Relaxed surfaces of Gd2MoO6 (C2/c)

Miller indices refer to the conventional cell with roughly a = 16.5 Å, b = 11.2 Å, c = 5.4 Å, beta = 108.3°. A slab's termination, or an adsorbate's site, needn't be the most stable one. Unless it was free, the lattice is the bulk crystal's, which may come from another functional.

A (100) slab (8 Gd, 4 Mo and 24 O atoms), relaxed in r2SCAN+U with the first 16 atoms held:
36
Lattice="5.4207 0 0 0 11.1796 0 0 0 22.7164" pbc="T T F"
O 5.376 0.195 8.662
O 2.665 10.985 8.662
O 2.211 5.218 8.838
O 4.921 5.962 8.838
O 2.794 2.649 8.953
O 0.084 8.531 8.953
Gd 1.355 1.224 10.107
Gd 4.066 4.084 10.107
Gd 1.355 7.095 10.107
Gd 4.066 9.956 10.107
O 5.337 2.649 11.26
O 2.626 8.531 11.26
O 0.5 5.218 11.375
O 3.21 5.962 11.375
O 2.755 0.195 11.552
O 0.045 10.985 11.552
O 2.448 3.006 6.479
O 0.689 5.106 6.478
O 3.399 6.073 6.478
O 5.156 8.176 6.479
Gd 3.89 1.54 7.623
Mo 1.495 4.092 7.564
Mo 4.205 7.088 7.564
Gd 1.178 9.642 7.624
O 0.102 3.078 8.314
O 2.813 8.101 8.314
O 2.607 3.079 11.9
O 5.319 8.102 11.901
Gd 4.241 1.54 12.589
Mo 3.926 7.088 12.649
Gd 1.532 9.642 12.59
Mo 1.214 4.093 12.65
O 0.263 3.005 13.735
O 2.018 5.107 13.739
O 4.731 6.072 13.735
O 2.973 8.171 13.734

A (100) slab with H added as an adsorbate (8 Gd, 1 H, 4 Mo and 24 O atoms, net moment 1 μB), relaxed in r2SCAN+U with the first 10 atoms held:
37
Lattice="5.4207 0 0 0 11.1796 0 0 0 22.7164" pbc="T T F"
O 2.448 3.006 6.479
O 0.689 5.106 6.478
O 3.399 6.073 6.478
O 5.156 8.176 6.479
Gd 3.89 1.54 7.623
Mo 1.495 4.092 7.564
Mo 4.205 7.088 7.564
Gd 1.178 9.642 7.624
O 0.102 3.078 8.314
O 2.813 8.101 8.314
O 5.401 0.133 8.474
O 2.685 11.055 8.499
O 2.252 5.166 8.84
O 4.97 5.995 8.815
O 0.101 8.579 9.104
O 2.922 2.57 9.174
Gd 1.329 1.229 10.019
Gd 1.335 6.958 10.097
Gd 4.022 9.942 10.062
Gd 4.057 4.288 10.157
O 2.385 8.722 10.963
O 0.036 2.738 11.124
O 0.431 5.281 11.428
O 3.199 6.142 11.381
O 5.373 11.126 11.51
O 2.668 0.224 11.639
O 2.755 3.266 11.932
O 5.124 8.229 11.987
Gd 4.204 1.622 12.473
Gd 1.439 9.734 12.486
Mo 1.116 3.996 12.575
Mo 3.863 7.139 12.758
O 0.329 2.873 13.726
O 2.027 5.259 13.746
O 2.763 8.216 13.677
O 4.745 6.23 13.893
H 1.385 5.804 14.226

A (100) slab with H added as an adsorbate (8 Gd, 1 H, 4 Mo and 24 O atoms, net moment 1 μB), relaxed in r2SCAN+U with the first 10 atoms held:
37
Lattice="5.4207 0 0 0 11.1796 0 0 0 22.7164" pbc="T T F"
O 2.448 3.006 6.479
O 0.689 5.106 6.478
O 3.399 6.073 6.478
O 5.156 8.176 6.479
Gd 3.89 1.54 7.623
Mo 1.495 4.092 7.564
Mo 4.205 7.088 7.564
Gd 1.178 9.642 7.624
O 0.102 3.078 8.314
O 2.813 8.101 8.314
O 5.406 0.144 8.488
O 2.689 11.064 8.49
O 2.209 5.169 8.859
O 4.943 6.007 8.859
O 0.123 8.583 9.094
O 2.885 2.594 9.154
Gd 1.323 1.247 10.031
Gd 4.044 9.951 10.037
Gd 4.022 4.277 10.121
Gd 1.326 6.977 10.172
O 2.481 8.692 10.925
O 5.339 2.712 11.083
O 3.04 5.938 11.443
O 5.408 11.085 11.549
O 2.693 0.203 11.585
O 0.211 5.328 11.741
O 2.572 3.156 11.948
O 5.327 8.085 11.905
Gd 4.227 1.552 12.45
Gd 1.489 9.644 12.445
Mo 4.195 6.762 12.703
Mo 1.194 4.055 12.752
O 2.864 8.097 13.637
O 0.26 2.899 13.729
O 1.972 4.993 13.926
O 4.722 6.177 14.199
H 2.533 7.601 14.394

A (100) slab with H added as an adsorbate (8 Gd, 1 H, 4 Mo and 24 O atoms, net moment 1 μB), relaxed in r2SCAN+U with the first 10 atoms held:
37
Lattice="5.4207 0 0 0 11.1796 0 0 0 22.7164" pbc="T T F"
O 2.448 3.006 6.479
O 0.689 5.106 6.478
O 3.399 6.073 6.478
O 5.156 8.176 6.479
Gd 3.89 1.54 7.623
Mo 1.495 4.092 7.564
Mo 4.205 7.088 7.564
Gd 1.178 9.642 7.624
O 0.102 3.078 8.314
O 2.813 8.101 8.314
O 2.698 11.07 8.444
O 5.388 0.104 8.529
O 2.254 5.163 8.824
O 5.009 5.986 8.792
O 0.023 8.516 8.984
O 2.87 2.54 9.217
Gd 1.261 1.206 10.005
Gd 4.063 9.838 9.998
Gd 4.057 4.321 10.106
Gd 1.308 7.08 10.134
O 2.056 9.325 10.728
O 5.315 2.622 11.001
O 3.216 6.291 11.196
O 0.552 5.205 11.366
O 5.061 11.102 11.643
O 5.257 8.045 11.855
O 2.782 3.49 12.072
O 2.225 0.732 12.415
Gd 4.337 1.781 12.602
Gd 1.232 9.616 12.599
H 1.709 1.454 12.812
Mo 1.384 4.445 12.768
Mo 3.91 6.963 12.852
O 2.914 8.398 13.468
O 0.523 3.163 13.692
O 2.256 5.605 13.719
O 4.984 5.961 13.769

A (100) slab with H added as an adsorbate (8 Gd, 1 H, 4 Mo and 24 O atoms, net moment 1 μB), relaxed in r2SCAN+U with the first 10 atoms held:
37
Lattice="5.4207 0 0 0 11.1796 0 0 0 22.7164" pbc="T T F"
O 2.448 3.006 6.479
O 0.689 5.106 6.478
O 3.399 6.073 6.478
O 5.156 8.176 6.479
Gd 3.89 1.54 7.623
Mo 1.495 4.092 7.564
Mo 4.205 7.088 7.564
Gd 1.178 9.642 7.624
O 0.102 3.078 8.314
O 2.813 8.101 8.314
O 2.676 11.056 8.436
O 5.375 0.115 8.466
O 2.222 5.174 8.853
O 4.937 6.016 8.862
O 2.844 2.602 9.11
O 0.203 8.591 9.156
Gd 1.268 1.258 9.99
Gd 3.993 9.906 9.973
Gd 4.04 4.239 10.107
Gd 1.305 6.916 10.243
O 5.179 2.56 11.071
O 2.692 8.46 11.195
O 2.618 0.088 11.376
O 0.422 5.051 11.46
O 5.338 11.016 11.486
O 3.196 5.953 11.595
O 2.443 2.927 11.877
O 0.043 8.016 11.878
H 2.925 5.438 12.377
Gd 4.094 1.375 12.451
Gd 1.446 9.703 12.455
Mo 1.042 3.818 12.661
Mo 3.891 7.611 12.889
O 0.038 2.749 13.697
O 3.281 9.147 13.696
O 1.862 4.805 13.778
O 4.342 6.424 14.006

A (100) slab with H added as an adsorbate (8 Gd, 1 H, 4 Mo and 24 O atoms, net moment 1 μB), relaxed in r2SCAN+U with the first 10 atoms held:
37
Lattice="5.4207 0 0 0 11.1796 0 0 0 22.7164" pbc="T T F"
O 2.448 3.006 6.479
O 0.689 5.106 6.478
O 3.399 6.073 6.478
O 5.156 8.176 6.479
Gd 3.89 1.54 7.623
Mo 1.495 4.092 7.564
Mo 4.205 7.088 7.564
Gd 1.178 9.642 7.624
O 0.102 3.078 8.314
O 2.813 8.101 8.314
O 5.4 0.133 8.482
O 2.686 11.052 8.492
O 2.246 5.166 8.844
O 4.958 6.002 8.827
O 0.123 8.584 9.117
O 2.904 2.574 9.157
Gd 1.331 1.228 10.024
Gd 4.023 9.945 10.04
Gd 1.331 6.948 10.119
Gd 4.046 4.271 10.158
O 2.457 8.67 10.988
O 5.414 2.695 11.119
O 0.429 5.235 11.425
O 3.185 6.096 11.422
O 5.376 11.082 11.527
O 2.673 0.191 11.6
O 2.717 3.207 11.923
O 5.211 8.141 11.972
Gd 4.195 1.581 12.479
Gd 1.467 9.704 12.474
Mo 1.096 3.958 12.588
Mo 3.899 7.119 12.751
O 0.307 2.821 13.73
O 2.837 8.223 13.678
O 1.985 5.185 13.794
O 4.738 6.176 13.894
H 1.321 5.713 14.261

A (100) slab (8 Gd, 4 Mo and 24 O atoms), relaxed in r2SCAN+U with the first 10 atoms held:
36
Lattice="5.4207 0 0 0 11.1796 0 0 0 22.7164" pbc="T T F"
O 2.448 3.006 6.479
O 0.689 5.106 6.478
O 3.399 6.073 6.478
O 5.156 8.176 6.479
Gd 3.89 1.54 7.623
Mo 1.495 4.092 7.564
Mo 4.205 7.088 7.564
Gd 1.178 9.642 7.624
O 0.102 3.078 8.314
O 2.813 8.101 8.314
O 5.397 0.128 8.48
O 2.687 11.053 8.479
O 2.235 5.174 8.848
O 4.947 6.005 8.847
O 2.862 2.595 9.13
O 0.146 8.584 9.127
Gd 1.316 1.234 10.022
Gd 4.028 9.95 10.023
Gd 4.045 4.248 10.141
Gd 1.333 6.937 10.141
O 5.261 2.584 11.011
O 2.54 8.61 11.006
O 0.428 5.161 11.485
O 3.14 6.031 11.481
O 2.68 0.168 11.561
O 5.391 11.022 11.555
O 2.611 3.145 11.944
O 5.314 8.049 11.945
Gd 4.222 1.523 12.468
Gd 1.509 9.668 12.469
Mo 1.217 4.06 12.727
Mo 3.927 7.128 12.729
O 0.237 2.899 13.674
O 2.943 8.288 13.673
O 1.941 5.055 13.882
O 4.652 6.135 13.884
